Relaxed structures from a DFT study of an O vacancy holding one H in amorphous In-Ga-Zn oxide (In:Ga:Zn = 4:2:3)

They can include metastable forms and reference structures, such as a clean host or a free molecule. Learned potentials proposed many of the starting structures, and made any amorphous part.

A periodic cell (Ga16HIn32O95Zn24, charge +1), relaxed in HSE06:
168
Lattice="12.8314 0 0 0 12.8314 0 0 0 12.8314" pbc="T T T"
Zn 0.701 1.522 0.12
O 4.789 2.706 0.106
In 6.714 1.765 0.243
Zn 7.327 9.247 0.171
O 0.809 12.325 0.227
O 12.376 4.462 0.41
O 2.186 9.412 0.423
O 5.483 10.119 0.382
O 9.686 12.496 0.544
O 8.644 2.59 0.639
Zn 4.008 8.88 0.663
O 6.256 5.606 0.785
Zn 8.3 6.004 0.795
O 5.712 0.137 0.984
In 3.714 1.046 1.132
O 2.019 2.322 1.113
In 1.74 4.368 1.109
O 1.952 6.486 1.094
O 7.889 7.813 1.299
Zn 5.222 4.083 1.472
O 11.774 7.085 1.491
In 10.342 1.54 1.557
In 1.618 10.955 1.648
Zn 11.375 9.089 1.654
O 7.768 10.636 1.691
O 3.533 11.736 2.106
O 9.082 4.888 2.177
In 5.803 11.198 2.231
In 11.377 4.968 2.285
Zn 6.361 7.035 2.296
O 4.634 7.832 2.255
O 6.5 2.861 2.354
O 3.609 4.463 2.492
Zn 3.43 6.36 2.481
In 9.412 11.618 2.457
O 11.276 12.695 2.493
O 0.351 9.434 2.622
Ga 8.288 3.159 2.715
In 0.758 7.332 2.724
O 11.02 3.003 2.905
Zn 8.165 8.931 2.91
O 0.576 5.131 3.034
O 10.051 9.608 3.029
O 3.991 1.435 3.249
O 8.717 1.351 3.166
O 1.161 11.918 3.52
Zn 5.927 1.415 3.63
O 6.19 9.576 3.695
O 7.729 6.969 3.814
Ga 8.994 5.679 3.916
Ga 12.352 12.669 3.914
Zn 3.527 3.164 3.996
O 2.543 7.355 3.976
O 10.752 6.06 4.054
In 3.389 12.342 4.144
O 5.64 12.28 4.069
In 4.354 8.577 4.208
O 1.697 2.781 4.439
O 8.667 11.646 4.4
O 8.688 3.924 4.492
In 0.605 10.052 4.627
Ga 0.792 4.329 4.658
O 3.012 10.166 4.738
O 0.094 7.829 4.869
In 10.563 2.796 4.952
Zn 10.049 10.144 5.009
Ga 8.299 0.588 5.063
O 5.277 6.994 5.126
O 11.693 11.319 5.078
O 12.444 1.157 5.186
O 6.89 1.926 5.307
In 6.796 10.823 5.329
O 12.069 4.03 5.6
O 9.867 1.111 5.832
Ga 1.324 1.58 5.766
O 2.425 0.135 5.899
O 4.242 3.459 5.877
Zn 5.013 5.261 5.881
In 11.275 6.94 5.878
In 7.198 7.316 5.868
O 8.125 9.247 5.942
O 1.709 5.165 6.044
In 1.741 7.201 6.015
Zn 7.724 3.545 6.263
O 9.228 6.772 6.449
O 10.975 9.027 6.51
O 5.142 10.358 6.518
O 7.475 12.45 6.537
Zn 11.355 12.809 6.503
O 6.871 5.301 6.569
Ga 3.27 9.979 6.601
O 1.078 10.2 6.65
Zn 5.471 2.009 6.683
O 3.34 8.154 6.87
O 9.515 3.425 7.169
O 1.325 2.481 7.4
Zn 9.268 8.62 7.434
In 2.874 4.024 7.538
In 12.522 3.96 7.623
Ga 12.51 9.398 7.584
Zn 1.798 12.108 7.607
Zn 9.504 5.302 7.727
O 11.469 5.799 7.729
O 4.718 0.634 7.81
O 4.288 5.569 7.791
O 0.489 7.76 7.762
O 12.769 12.689 7.95
O 6.388 3.145 8.147
O 3.183 10.854 8.218
In 5.264 11.504 8.249
Ga 8.285 12.296 8.152
O 10.126 12.632 8.205
Ga 4.201 7.338 8.334
O 6.022 7.647 8.501
In 9.742 2.054 8.703
In 6.31 5.242 8.684
O 11.825 2.424 8.824
O 1.261 4.863 8.815
O 7.238 10.959 8.786
O 11.68 10.045 9.082
O 7.941 0.994 9.187
Ga 0.483 1.314 9.219
O 8.324 5.297 9.229
In 0.047 6.514 9.316
O 8.95 8.488 9.282
Ga 11.519 11.882 9.286
O 2.261 0.519 9.357
Ga 3.979 1.341 9.412
O 3.488 3.15 9.453
Ga 6.423 2.043 9.632
O 3.118 7.685 9.752
In 6.915 9.127 9.84
Zn 3.175 9.616 9.851
O 5.046 10.421 10.206
Zn 1.843 3.841 10.376
O 12.619 12.774 10.517
H 7.327 0.237 10.638
O 5.441 5.196 10.626
O 11.857 5.206 10.597
In 8.909 6.672 10.571
O 1.567 10.291 10.58
O 9.896 2.733 10.684
In 10.239 9.521 10.752
O 10.299 11.606 10.788
O 0.773 2.356 10.906
In 1.799 12.201 11.114
O 7.03 2.841 11.239
Zn 4.411 3.72 11.305
O 0.632 7.399 11.252
O 7.121 7.533 11.331
In 11.766 3.263 11.354
O 10.531 7.622 11.398
O 8.196 9.977 11.465
O 7.047 12.816 11.544
In 2.582 6.79 11.698
Ga 8.661 3.499 11.753
O 2.64 4.701 11.91
Ga 5.813 6.402 11.941
In 5.233 11.7 11.901
O 3.531 0.023 12.03
Zn 0.667 9.317 11.963
Zn 8.635 11.767 11.967
O 9.123 5.217 12.108
In 11.92 6.394 12.336
O 4.377 7.431 12.295
In 11.585 12.165 12.429
O 11.746 9.977 12.703
O 11.641 1.579 12.768
